Relaxed structures: Cmcm VB(010) on Pa-3 SrN2O6(100)

13 cells of VB(010) on 2 of SrN2O6(100), with [30-2] along [011]; the film is strained by +2.0% and −0.6% in the plane and −0.1% along its normal. The learned potential PET-MAD placed the film on the substrate, for up to three pairs of terminations. DFT then relaxed up to 6 Å on each side of the interface, with the rest of the substrate held and the rest of the film rigid, and the same atoms of each slab alone.

The strained slab of Cmcm VB(010) alone (78 B and 78 V atoms), relaxed in r2SCAN+rVV10:
156
Lattice="7.684 7.684 0 -7.684 7.684 0 0 0 24" pbc="T T F"
V -1.36 2.063 6.891
V 1.597 2.651 6.891
V -1.951 5.018 6.892
V 1.005 5.612 6.892
V 3.96 6.2 6.892
V -5.497 7.386 6.891
V -2.542 7.974 6.891
V 0.414 8.563 6.891
V 3.369 9.157 6.891
V -3.133 10.929 6.891
V -0.177 11.521 6.892
V 2.779 12.109 6.892
V -0.768 14.475 6.891
B 0.413 0.881 7.492
B -3.132 3.245 7.492
B -0.177 3.836 7.491
B 2.778 4.427 7.491
B -3.724 6.201 7.491
B -0.769 6.792 7.492
B 2.188 7.383 7.492
B 5.142 7.974 7.492
B -4.314 9.156 7.492
B -1.359 9.747 7.491
B 1.596 10.338 7.492
B -1.951 12.702 7.492
B 1.006 13.294 7.491
B 0.118 2.359 8.493
B -3.428 4.723 8.494
B -0.473 5.314 8.493
B 2.483 5.905 8.494
B 5.438 6.496 8.494
B -6.974 7.087 8.493
B -4.019 7.678 8.493
B -1.064 8.269 8.493
B 1.892 8.861 8.493
B 4.847 9.452 8.493
B -4.61 10.634 8.493
B -1.655 11.225 8.493
B 1.3 11.816 8.493
V -1.655 3.541 9.165
V 1.3 4.132 9.164
V 4.256 4.723 9.165
V -5.201 5.905 9.164
V -2.246 6.496 9.165
V 0.709 7.087 9.165
V 3.665 7.678 9.165
V 6.62 8.27 9.165
V -5.793 8.861 9.166
V -2.837 9.452 9.165
V 0.118 10.043 9.165
V 3.074 10.634 9.165
V -0.473 12.998 9.165
V 0.118 2.359 10.83
V -3.428 4.723 10.83
V -0.473 5.314 10.83
V 2.483 5.905 10.83
V 5.438 6.496 10.83
V -6.974 7.087 10.83
V -4.019 7.678 10.83
V -1.064 8.269 10.83
V 1.892 8.861 10.83
V 4.847 9.452 10.83
V -4.61 10.634 10.83
V -1.655 11.225 10.83
V 1.301 11.816 10.83
B -1.655 3.541 11.498
B 1.301 4.132 11.498
B 4.256 4.723 11.498
B -5.201 5.905 11.498
B -2.246 6.496 11.498
B 0.71 7.087 11.498
B 3.665 7.678 11.498
B 6.62 8.27 11.498
B -5.792 8.861 11.498
B -2.837 9.452 11.498
B 0.119 10.043 11.498
B 3.074 10.634 11.498
B -0.473 12.998 11.498
B -1.359 2.063 12.504
B 1.596 2.654 12.504
B -1.951 5.019 12.504
B 1.005 5.61 12.504
B 3.96 6.201 12.504
B -5.497 7.383 12.504
B -2.542 7.974 12.504
B 0.414 8.565 12.504
B 3.369 9.156 12.504
B -3.133 10.929 12.504
B -0.177 11.52 12.504
B 2.778 12.111 12.504
B -0.768 14.476 12.504
V 0.414 0.881 13.167
V -3.133 3.246 13.167
V -0.177 3.837 13.167
V 2.778 4.428 13.167
V -3.724 6.201 13.167
V -0.768 6.792 13.167
V 2.187 7.383 13.167
V 5.142 7.974 13.167
V -4.315 9.156 13.167
V -1.36 9.748 13.167
V 1.596 10.339 13.167
V -1.951 12.703 13.167
V 1.005 13.294 13.167
V -1.36 2.063 14.807
V 1.596 2.654 14.807
V -1.951 5.018 14.807
V 1.005 5.609 14.807
V 3.96 6.2 14.807
V -5.497 7.383 14.807
V -2.542 7.974 14.807
V 0.414 8.565 14.807
V 3.369 9.156 14.807
V -3.133 10.929 14.807
V -0.177 11.52 14.807
V 2.778 12.111 14.807
V -0.769 14.475 14.807
B 0.413 0.881 15.483
B -3.133 3.245 15.483
B -0.178 3.836 15.483
B 2.778 4.427 15.483
B -3.724 6.2 15.483
B -0.769 6.791 15.483
B 2.187 7.382 15.483
B 5.142 7.973 15.483
B -4.315 9.156 15.483
B -1.36 9.747 15.483
B 1.596 10.338 15.483
B -1.951 12.702 15.483
B 1.004 13.293 15.483
B 0.118 2.355 16.495
B -3.428 4.72 16.495
B -0.473 5.311 16.495
B 2.483 5.902 16.495
B 5.438 6.493 16.495
B -6.974 7.084 16.495
B -4.019 7.675 16.495
B -1.064 8.266 16.495
B 1.892 8.857 16.495
B 4.847 9.448 16.495
B -4.61 10.631 16.495
B -1.655 11.222 16.495
B 1.301 11.813 16.495
V -1.655 3.539 17.048
V 1.3 4.13 17.048
V 4.255 4.721 17.048
V -5.202 5.903 17.048
V -2.246 6.494 17.048
V 0.709 7.085 17.048
V 3.664 7.677 17.048
V 6.62 8.268 17.048
V -5.793 8.859 17.048
V -2.837 9.45 17.048
V 0.118 10.041 17.048
V 3.073 10.632 17.048
V -0.473 12.996 17.048
